Relaxed surfaces of Ba3O8 (C2/m)

Miller indices refer to the conventional cell with roughly a = 5.3 Å, b = 5.3 Å, c = 13.1 Å, beta = 92.4°. A slab's termination, or an adsorbate's site, needn't be the most stable one. Unless it was free, the lattice is the bulk crystal's, which may come from another functional.

A (001) slab (6 Ba and 16 O atoms), relaxed in r2SCAN with the first 12 atoms held:
22
Lattice="5.342 0 0 0 5.3504 0 0 0 26.5481" pbc="T T F"
O 0 2.669 10.313
O 2.671 5.344 10.313
Ba 2.671 2.669 11.049
Ba 0 5.345 11.049
O 2.671 0.001 11.793
O 0 2.676 11.793
O 2.671 2.673 13.741
O 0 5.348 13.741
Ba 2.671 0 14.481
Ba 0 2.675 14.481
O 0 0.002 15.22
O 2.671 2.677 15.22
O 0 0.364 7.884
O 2.671 1.826 7.88
O 2.671 3.039 7.897
O 0 4.502 7.86
O 2.671 0.001 17.17
O 0 2.676 17.17
Ba 0 0.001 17.892
Ba 2.671 2.676 17.892
O 2.671 0.001 18.661
O 0 2.676 18.661

A (010) slab (30 Ba and 80 O atoms), relaxed in r2SCAN:
110
Lattice="5.3504 0 0 1.0825 26.262 0 0 0 26.484" pbc="T T F"
O 2.349 6.412 7.258
O 3.542 6.719 7.258
O 2.871 19.621 7.272
O 4.103 19.772 7.272
O 2.621 0.689 7.888
O 3.27 12.442 7.888
Ba 0.602 13.179 7.916
O 3.283 13.919 7.901
O 3.691 25.474 7.901
Ba 6.372 26.214 7.916
O 5.285 2.577 7.971
Ba 2.617 3.309 7.962
O 5.295 4.042 8.006
O 0.597 9.089 8.006
Ba 3.274 9.822 7.962
O 0.606 10.554 7.971
O 5.948 15.8 7.959
Ba 3.281 16.55 7.958
O 5.955 17.262 8.03
O 1.019 22.131 8.03
Ba 3.693 22.843 7.958
O 1.026 23.593 7.959
O 5.054 6.34 9.854
O 0.838 6.791 9.854
O 5.555 19.631 9.95
O 1.419 19.762 9.95
O 5.291 0.696 10.55
O 2.606 2.634 10.548
O 2.608 4.122 10.54
O 3.284 9.009 10.54
O 3.286 10.497 10.548
O 0.601 12.435 10.55
O 0.606 13.913 10.55
O 3.273 15.849 10.544
O 3.276 17.334 10.546
O 3.698 22.059 10.546
O 3.701 23.544 10.544
O 6.368 25.48 10.55
Ba 5.284 3.386 10.589
Ba 0.608 9.745 10.589
Ba 3.278 13.172 10.553
Ba 5.952 16.595 10.592
Ba 1.023 22.798 10.592
Ba 3.696 26.221 10.553
O 2.615 0.701 13.242
O 5.282 2.638 13.242
Ba 2.612 3.384 13.242
O 5.289 4.119 13.242
O 2.334 6.553 13.242
O 3.558 6.578 13.242
O 0.602 9.012 13.242
Ba 3.28 9.747 13.242
O 0.61 10.493 13.242
O 3.276 12.43 13.242
Ba 0.603 13.168 13.242
O 3.281 13.909 13.242
O 5.949 15.842 13.242
Ba 3.279 16.594 13.242
O 5.955 17.322 13.242
O 2.872 19.696 13.242
O 4.102 19.697 13.242
O 1.019 22.071 13.242
Ba 3.696 22.799 13.242
O 1.025 23.551 13.242
O 3.693 25.484 13.242
Ba 6.371 26.225 13.242
O 5.291 0.696 15.934
O 2.606 2.634 15.936
Ba 5.284 3.386 15.895
O 2.608 4.122 15.944
O 3.284 9.009 15.944
Ba 0.608 9.745 15.895
O 3.286 10.497 15.936
O 0.601 12.435 15.934
Ba 3.278 13.172 15.931
O 0.606 13.913 15.934
O 3.273 15.849 15.94
Ba 5.952 16.595 15.892
O 3.276 17.334 15.938
O 3.698 22.059 15.938
Ba 1.023 22.798 15.892
O 3.701 23.544 15.94
O 6.368 25.48 15.934
Ba 3.696 26.221 15.931
O 5.555 19.631 16.534
O 1.419 19.762 16.534
O 5.054 6.34 16.63
O 0.838 6.791 16.63
O 5.285 2.577 18.513
Ba 2.617 3.309 18.522
O 5.295 4.042 18.478
O 0.597 9.089 18.478
Ba 3.274 9.822 18.522
O 0.606 10.554 18.513
O 5.948 15.8 18.525
Ba 3.281 16.55 18.526
O 5.955 17.262 18.454
O 1.019 22.131 18.454
Ba 3.693 22.843 18.526
O 1.026 23.593 18.525
O 2.621 0.689 18.596
O 3.27 12.442 18.596
Ba 0.602 13.179 18.568
O 3.283 13.919 18.583
O 3.691 25.474 18.583
Ba 6.372 26.214 18.568
O 2.349 6.412 19.226
O 3.542 6.719 19.226
O 2.871 19.621 19.212
O 4.103 19.772 19.212

A (100) slab (30 Ba and 80 O atoms, net moment 0.1 μB), relaxed in r2SCAN:
110
Lattice="5.342 0 0 0 26.2843 0 0 0 27.713" pbc="T T F"
O 2.671 6.508 7.113
O 2.671 19.679 7.157
O 2.671 5.764 8.1
O 2.671 18.848 8.069
O 2.671 0.138 8.508
Ba 2.671 2.75 8.55
O 0 3.479 8.536
O 2.671 11.77 8.497
Ba 0 12.518 8.531
O 2.671 13.245 8.477
Ba 2.671 15.852 8.521
O 0 16.59 8.514
O 2.671 24.947 8.521
O 0 2.03 8.583
O 0 8.439 8.591
Ba 2.671 9.163 8.591
O 0 9.882 8.635
O 0 15.138 8.555
O 0 21.612 8.615
Ba 2.671 22.345 8.619
Ba 0 25.691 8.56
O 0 23.057 8.667
O 0 6.063 10.129
O 0 19.251 10.109
O 2.671 2.119 11.144
O 2.671 3.605 11.105
O 0 11.802 11.15
O 0 13.285 11.13
O 2.671 15.235 11.118
O 2.671 16.72 11.076
O 0 0.171 11.16
Ba 0 2.95 11.194
O 2.671 8.368 11.177
O 2.671 9.852 11.185
Ba 2.671 12.543 11.156
Ba 0 16.067 11.163
O 2.671 21.537 11.201
O 2.671 23.021 11.215
O 0 24.973 11.176
Ba 2.671 25.713 11.184
Ba 0 9.027 11.257
O 0 19.141 11.343
Ba 0 22.195 11.282
O 0 5.996 11.369
O 2.671 6.012 13.245
O 2.671 19.153 13.245
O 0 2.141 13.838
Ba 2.671 2.871 13.825
O 0 3.629 13.818
Ba 0 12.58 13.843
O 2.671 13.318 13.834
O 0 15.26 13.81
Ba 2.671 15.989 13.797
O 0 16.749 13.791
O 2.671 0.2 13.862
O 0 8.412 13.895
Ba 2.671 9.169 13.888
O 0 9.9 13.875
O 2.671 11.84 13.851
O 0 21.576 13.922
Ba 2.671 22.335 13.916
O 0 23.064 13.903
O 2.671 25.006 13.879
Ba 0 25.745 13.87
O 2.671 6.028 14.468
O 2.671 19.172 14.468
O 0 6.044 16.344
Ba 0 16.13 16.431
O 0 19.184 16.369
O 2.671 2.188 16.528
Ba 0 3.013 16.456
O 2.671 3.672 16.536
Ba 0 9.09 16.519
Ba 2.671 12.611 16.529
O 0 13.352 16.537
O 2.671 15.303 16.498
O 2.671 16.788 16.512
Ba 0 22.257 16.55
O 0 0.238 16.563
O 2.671 8.436 16.608
O 2.671 9.921 16.569
O 0 11.869 16.553
O 2.671 21.604 16.637
O 2.671 23.09 16.595
O 0 25.04 16.582
Ba 2.671 25.782 16.557
O 0 5.978 17.584
O 0 19.073 17.604
O 0 15.267 19.046
O 0 2.158 19.078
Ba 2.671 2.877 19.122
O 0 3.602 19.122
O 0 10.011 19.13
Ba 2.671 15.98 19.093
O 0 16.713 19.098
O 2.671 0.271 19.216
O 0 8.561 19.177
Ba 2.671 9.291 19.163
O 2.671 11.902 19.205
Ba 0 12.634 19.153
O 2.671 13.378 19.192
O 0 21.735 19.199
Ba 2.671 22.473 19.192
O 0 23.186 19.158
O 2.671 25.079 19.236
Ba 0 25.807 19.181
O 2.671 6.276 19.613
O 2.671 19.476 19.644
O 2.671 5.532 20.6
O 2.671 18.646 20.556

A (100) slab (30 Ba and 80 O atoms, net moment 0.1 μB), relaxed in r2SCAN:
110
Lattice="5.342 0 0 0 26.2843 0 0 0 27.713" pbc="T T F"
O 2.671 6.492 7.136
O 2.671 19.673 7.182
O 2.671 18.899 8.149
O 2.671 5.826 8.185
O 2.671 0.155 8.506
O 0 3.494 8.544
O 2.671 11.778 8.498
Ba 0 12.525 8.527
O 2.671 13.255 8.478
Ba 2.671 15.873 8.53
O 0 16.597 8.524
O 2.671 24.963 8.517
O 0 2.048 8.583
Ba 2.671 2.781 8.556
O 0 8.447 8.589
Ba 2.671 9.153 8.583
O 0 9.887 8.623
O 0 15.149 8.56
O 0 21.628 8.609
Ba 2.671 22.346 8.607
Ba 0 25.706 8.552
O 0 23.07 8.653
O 0 6.048 10.148
O 0 19.24 10.124
O 2.671 2.126 11.146
O 2.671 3.612 11.113
O 0 11.806 11.146
O 0 13.289 11.129
O 2.671 15.237 11.124
O 2.671 16.723 11.086
O 0 0.18 11.156
Ba 0 2.952 11.205
O 2.671 8.373 11.169
O 2.671 9.858 11.179
Ba 2.671 12.546 11.155
Ba 0 16.063 11.178
O 2.671 21.547 11.189
O 2.671 23.032 11.205
O 0 24.982 11.168
Ba 2.671 25.722 11.179
Ba 0 9.038 11.254
Ba 0 22.211 11.275
O 0 6.001 11.387
O 0 19.145 11.358
O 2.671 6.007 13.243
O 2.671 19.144 13.244
O 0 2.141 13.842
Ba 2.671 2.884 13.832
O 0 3.629 13.827
Ba 0 12.578 13.844
O 2.671 13.317 13.837
O 0 15.258 13.818
Ba 2.671 15.998 13.808
O 0 16.746 13.802
O 2.671 0.203 13.862
O 0 8.411 13.886
Ba 2.671 9.157 13.881
O 0 9.899 13.871
O 2.671 11.838 13.851
O 0 21.578 13.911
Ba 2.671 22.326 13.905
O 0 23.067 13.895
O 2.671 25.008 13.875
Ba 0 25.747 13.869
O 2.671 6.033 14.47
O 2.671 19.18 14.469
O 0 6.04 16.326
Ba 0 16.114 16.438
O 0 19.179 16.355
O 2.671 2.183 16.534
Ba 0 3.002 16.459
O 2.671 3.667 16.544
Ba 0 9.089 16.508
Ba 2.671 12.603 16.534
O 0 13.343 16.545
O 2.671 15.293 16.508
O 2.671 16.778 16.524
Ba 0 22.261 16.535
O 0 0.234 16.567
O 2.671 8.428 16.6
O 2.671 9.914 16.567
O 0 11.861 16.557
O 2.671 21.602 16.627
O 2.671 23.088 16.589
O 0 25.036 16.584
Ba 2.671 25.779 16.558
O 0 5.992 17.565
O 0 19.084 17.589
O 0 2.153 19.09
Ba 2.671 2.887 19.13
O 0 3.593 19.124
O 0 9.992 19.13
O 0 15.254 19.06
Ba 2.671 15.978 19.105
O 0 16.696 19.104
O 2.671 0.263 19.215
O 0 8.546 19.169
Ba 2.671 9.259 19.157
O 2.671 11.885 19.207
Ba 0 12.619 19.161
O 2.671 13.362 19.196
O 0 21.728 19.189
Ba 2.671 22.451 19.183
O 0 23.176 19.153
O 2.671 25.07 19.235
Ba 0 25.8 19.186
O 2.671 6.214 19.528
O 2.671 19.425 19.564
O 2.671 18.652 20.531
O 2.671 5.548 20.577

A (021) slab (18 Ba and 48 O atoms), relaxed in r2SCAN with the first 26 atoms held:
66
Lattice="5.3504 0 0 3.2164 13.3999 0 0 0 31.0294" pbc="T T F"
Ba 2.681 2.831 12.513
O 5.356 3.551 12.66
O 2.334 5.887 13.135
O 3.558 5.916 13.141
O 5.886 8.251 13.616
Ba 3.211 8.972 13.762
O 5.892 9.702 13.911
O 3.214 11.61 14.299
Ba 5.892 12.335 14.446
O 3.218 13.06 14.594
O 2.674 1.568 14.982
Ba 5.356 2.298 15.131
O 2.681 3.019 15.277
O 5.009 5.354 15.752
O 6.233 5.384 15.758
O 3.211 7.719 16.233
Ba 5.886 8.44 16.38
O 3.217 9.169 16.528
O 5.89 11.078 16.916
Ba 3.216 11.803 17.064
O 5.894 12.528 17.211
O 5.35 1.036 17.599
Ba 2.681 1.766 17.748
O 5.356 2.487 17.895
O 2.334 4.822 18.37
O 3.558 4.851 18.376
O 3.366 7.307 7.562
O 2.152 7.301 7.746
O 5.877 9.412 8.486
Ba 3.202 10.154 8.607
O 5.897 10.843 8.782
O 3.213 12.715 9.051
Ba 2.674 0.019 9.241
O 5.352 0.754 9.374
O 2.667 2.581 9.799
Ba 5.365 3.306 9.931
O 2.697 4.001 10.139
O 5.236 6.353 10.337
O 6.462 6.245 10.424
O 3.208 8.805 10.953
Ba 5.884 9.458 11.147
O 3.211 10.256 11.274
O 5.888 12.154 11.654
Ba 3.215 12.868 11.818
O 2.675 0.202 11.967
O 5.348 2.109 12.324
O 5.884 7.179 18.886
Ba 3.211 7.915 18.973
O 5.892 8.633 19.177
O 3.216 10.537 19.543
Ba 5.892 11.271 19.689
O 3.219 11.985 19.852
O 2.682 0.482 20.236
Ba 5.357 1.291 20.377
O 2.682 1.934 20.554
O 5.969 4.384 21.343
O 4.737 4.481 21.286
O 3.19 6.748 21.369
Ba 5.873 7.445 21.571
O 3.22 8.167 21.704
O 5.889 9.989 22.135
Ba 3.217 10.745 22.268
O 5.894 11.425 22.466
O 3.22 13.302 22.741
Ba 2.679 0.565 22.883
O 5.353 1.358 23.019

A (20-1) slab (18 Ba and 48 O atoms), relaxed in r2SCAN with the first 26 atoms held:
66
Lattice="5.342 0 0 -2.671 13.3033 0 0 0 31.6036" pbc="T T F"
O 2.671 7.808 13.141
O 0 5.4 13.181
Ba 2.671 4.674 13.299
O 0 3.94 13.425
O 2.671 2.017 13.735
Ba 0 1.287 13.855
O 2.671 0.557 13.976
O 2.671 11.938 14.286
Ba 0 11.204 14.412
O 2.671 10.478 14.53
O 0 8.07 14.569
O 2.671 5.829 15.822
O 0 8.237 15.782
Ba 0 5.103 15.94
O 2.671 4.369 16.066
O 0 2.446 16.375
Ba 2.671 1.716 16.496
O 0 0.986 16.617
O 0 12.367 16.926
Ba 2.671 11.633 17.052
O 2.671 8.499 17.21
O 0 10.907 17.17
O 2.671 8.666 18.423
O 0 6.258 18.462
Ba 2.671 5.532 18.58
O 0 4.798 18.706
O 0 4.293 7.865
Ba 2.671 3.53 8.131
O 0 2.923 8.299
O 2.671 1.003 8.408
Ba 0 0.229 8.646
O 0 6.795 8.834
O 0 12.873 8.768
O 2.671 10.995 9.107
Ba 0 10.22 9.256
O 2.671 9.559 9.406
O 0 7.224 10.008
O 2.671 4.89 10.428
Ba 0 4.315 10.682
O 2.671 3.443 10.764
O 0 1.528 11.023
Ba 2.671 0.796 11.219
O 0 0.08 11.347
O 0 11.453 11.637
Ba 2.671 10.698 11.831
O 2.671 7.57 11.933
O 0 9.992 11.916
O 2.671 2.887 19.031
Ba 0 2.16 19.148
O 2.671 1.435 19.327
O 2.671 12.82 19.59
Ba 0 11.968 19.672
O 2.671 11.365 19.889
O 0 9.012 20.245
O 2.671 6.678 20.981
Ba 0 6.012 21.142
O 2.671 5.25 21.297
O 0 9.411 21.427
O 0 3.367 21.606
Ba 2.671 2.682 21.74
O 0 1.925 21.935
O 2.671 0.012 22.072
Ba 2.671 12.659 22.239
O 0 11.928 22.452
O 2.671 9.694 23.061
O 2.671 8.485 23.204

A (201) slab (18 Ba and 48 O atoms), relaxed in r2SCAN with the first 26 atoms held:
66
Lattice="5.342 0 0 -2.671 13.5192 0 0 0 31.6674" pbc="T T F"
O 2.671 6.288 13.097
Ba 0 7.002 13.272
O 0 3.735 13.374
O 2.671 7.727 13.442
O 0 9.618 13.908
Ba 2.671 10.337 14.082
O 0 11.056 14.257
O 2.671 12.947 14.722
O 2.671 3.419 14.791
Ba 2.671 0.152 14.893
O 0 0.867 15.068
O 0 5.651 15.695
Ba 2.671 6.366 15.87
O 2.671 3.099 15.972
O 0 7.091 16.041
O 2.671 8.981 16.507
Ba 0 9.7 16.681
O 2.671 10.42 16.855
O 0 12.31 17.321
O 0 2.783 17.389
Ba 2.671 13.035 17.492
O 2.671 0.23 17.667
O 2.671 5.015 18.293
Ba 0 5.729 18.468
O 0 2.462 18.571
O 2.671 6.454 18.639
O 2.671 7.744 7.908
Ba 0 8.493 8.207
O 2.671 9.098 8.398
O 2.671 5.176 8.742
O 0 11.004 8.674
Ba 2.671 11.733 8.958
O 0 12.412 9.12
O 0 0.726 9.617
Ba 2.671 1.479 9.783
O 2.671 4.635 9.865
O 0 2.137 9.981
O 0 6.987 10.401
Ba 2.671 7.551 10.702
O 0 8.412 10.831
O 2.671 10.303 11.248
Ba 0 11.012 11.489
O 2.671 11.728 11.661
O 2.671 0.114 12.095
O 0 3.998 12.167
Ba 0 0.858 12.356
O 2.671 1.552 12.464
O 0 8.342 19.126
Ba 2.671 9.057 19.283
O 0 9.77 19.523
O 2.671 11.657 19.944
Ba 0 12.502 20.063
O 2.671 13.086 20.35
O 2.671 1.929 20.748
O 0 4.425 20.809
Ba 2.671 5.084 20.994
O 0 5.843 21.178
O 2.671 7.666 21.653
Ba 0 8.35 21.832
O 2.671 1.437 21.892
O 2.671 9.078 22.088
O 0 10.989 22.387
Ba 2.671 11.598 22.578
O 0 12.356 22.836
O 0 1.623 23.002
O 0 0.876 23.956
